Relaxed crystal structures

Li5V4O12F (P21/c), relaxed in r2SCAN+rVV10:
{"group": "P2_1/c", "cell": {"a": 4.629, "b": 10.018, "c": 10.723, "beta": 114.96}, "sites": [["Li", "2a", 0, 0, 0], ["Li", "4e", 0.2675, 0.1364, 0.8668], ["Li", "4e", 0.3322, 0.6312, 0.3365], ["V", "4e", 0.0494, 0.6578, 0.9942], ["V", "4e", 0.3899, 0.5306, 0.8353], ["O", "4e", 0.0781, 0.0173, 0.1952], ["O", "4e", 0.0977, 0.1961, 0.9944], ["O", "4e", 0.2203, 0.0433, 0.467], ["O", "4e", 0.2354, 0.6898, 0.8787], ["O", "4e", 0.3513, 0.1101, 0.711], ["O", "4e", 0.3833, 0.6428, 0.1495], ["F", "2b", 0.5, 0, 0]]}

LiTlO2 (I41/amd), relaxed in r2SCAN+rVV10:
{"group": "I4_1/amd", "origin": 1, "cell": {"a": 4.554, "c": 9.069}, "sites": [["Tl", "4a", 0, 0, 0], ["Li", "4b", 0, 0, 0.5], ["O", "8e", 0, 0, 0.2473]]}

LiMoO3 (P-1), relaxed in r2SCAN+rVV10:
{"group": "P-1", "cell": {"a": 5.51, "b": 5.573, "c": 5.741, "alpha": 51.84, "beta": 53.94, "gamma": 53.25}, "sites": [["Li", "2i", 0.3607, 0.3688, 0.3393], ["Mo", "2i", 0.2017, 0.1332, 0.1325], ["O", "2i", 0.5826, 0.9292, 0.2469], ["O", "2i", 0.2142, 0.548, 0.9724], ["O", "2i", 0.9321, 0.2079, 0.5754]]}

LiWO3 (P21/c), relaxed in r2SCAN+rVV10:
{"group": "P2_1/n", "cell": {"a": 5.048, "b": 4.971, "c": 8.26, "beta": 89.84}, "sites": [["Li", "4e", 0.2279, -0.0447, 0.7007], ["W", "4e", 0.2833, 0.0072, 0.0827], ["O", "4e", 0.5931, 0.2396, 0.0941], ["O", "4e", 0.0873, 0.1939, 0.9262], ["O", "4e", 0.1245, 0.2592, 0.2569]]}

LiTlCa2O4 (I4/mmm), relaxed in r2SCAN+rVV10:
{"group": "I4/mmm", "cell": {"a": 4.68, "c": 9.393}, "sites": [["Tl", "2a", 0, 0, 0], ["Li", "2b", 0, 0, 0.5], ["Ca", "4d", 0, 0.5, 0.25], ["O", "4c", 0, 0.5, 0], ["O", "4e", 0, 0, 0.2412]]}

LiTlCa2O4 (I4/mmm), relaxed in r2SCAN+rVV10:
{"group": "I4/mmm", "cell": {"a": 4.655, "c": 19.022}, "sites": [["Tl", "4e", 0, 0, 0.1249], ["Li", "4e", 0, 0, 0.391], ["Ca", "4c", 0, 0.5, 0], ["Ca", "4d", 0, 0.5, 0.25], ["O", "8g", 0, 0.5, 0.124], ["O", "2a", 0, 0, 0], ["O", "2b", 0, 0, 0.5], ["O", "4e", 0, 0, 0.2417]]}

Li2TlCa4InO8 (I4mm), relaxed in r2SCAN+rVV10:
{"group": "I4mm", "cell": {"a": 4.609, "c": 19.039}, "sites": [["Tl", "2a", 0, 0, 0.126], ["In", "2a", 0, 0, 0.8775], ["Li", "2a", 0, 0, 0.3916], ["Li", "2a", 0, 0, 0.6089], ["Ca", "4b", 0, 0.5, 0.0003], ["Ca", "4b", 0, 0.5, 0.2534], ["O", "4b", 0, 0.5, 0.1251], ["O", "4b", 0, 0.5, 0.8777], ["O", "2a", 0, 0, 0.9936], ["O", "2a", 0, 0, 0.5028], ["O", "2a", 0, 0, 0.2423], ["O", "2a", 0, 0, 0.7666]]}

Li2TlCa4InO8 (Cmmm), relaxed in r2SCAN+rVV10:
{"group": "Cmmm", "cell": {"a": 6.556, "b": 9.409, "c": 6.559}, "sites": [["Tl", "2a", 0, 0, 0], ["In", "2c", 0.5, 0, 0.5], ["Li", "2b", 0.5, 0, 0], ["Li", "2d", 0, 0, 0.5], ["Ca", "8m", 0.25, 0.25, 0.2522], ["O", "8o", 0.2567, 0, 0.2576], ["O", "4i", 0, 0.2364, 0], ["O", "4j", 0, 0.269, 0.5]]}

Li2TlCa4InO8 (P4mm), relaxed in r2SCAN+rVV10:
{"group": "P4mm", "cell": {"a": 3.349, "c": 18.129}, "sites": [["Li", "2c", 0.5, 0, 0], ["O", "1a", 0, 0, 0.051], ["Tl", "1a", 0, 0, 0.1633], ["O", "1b", 0.5, 0.5, 0.1845], ["Ca", "1b", 0.5, 0.5, 0.3081], ["O", "1a", 0, 0, 0.3109], ["Ca", "1a", 0, 0, 0.4412], ["O", "1b", 0.5, 0.5, 0.4442], ["Ca", "1b", 0.5, 0.5, 0.5738], ["O", "1a", 0, 0, 0.5754], ["Ca", "1a", 0, 0, 0.7068], ["O", "1b", 0.5, 0.5, 0.7123], ["In", "1b", 0.5, 0.5, 0.8421], ["O", "1a", 0, 0, 0.8289], ["O", "1b", 0.5, 0.5, 0.9509]]}

Li2TlCa4InO8 (P2), relaxed in r2SCAN+rVV10:
{"group": "P2", "cell": {"a": 5.677, "b": 6.548, "c": 5.692, "beta": 109.82}, "sites": [["Li", "1a", 0, 0, 0], ["Li", "1d", 0.5, 0.5014, 0.5], ["Tl", "1a", 0, 0.5071, 0], ["Ca", "1b", 0, 0.2636, 0.5], ["Ca", "1c", 0.5, 0.2622, 0], ["Ca", "1c", 0.5, 0.7634, 0], ["Ca", "1d", 0.5, 0.0132, 0.5], ["In", "1b", 0, 0.7671, 0.5], ["O", "2e", 0.2304, 0.7629, 0.255], ["O", "2e", 0.2445, 0.0052, 0.7435], ["O", "2e", 0.2448, 0.5239, 0.7396], ["O", "2e", 0.2552, 0.2708, 0.2503]]}
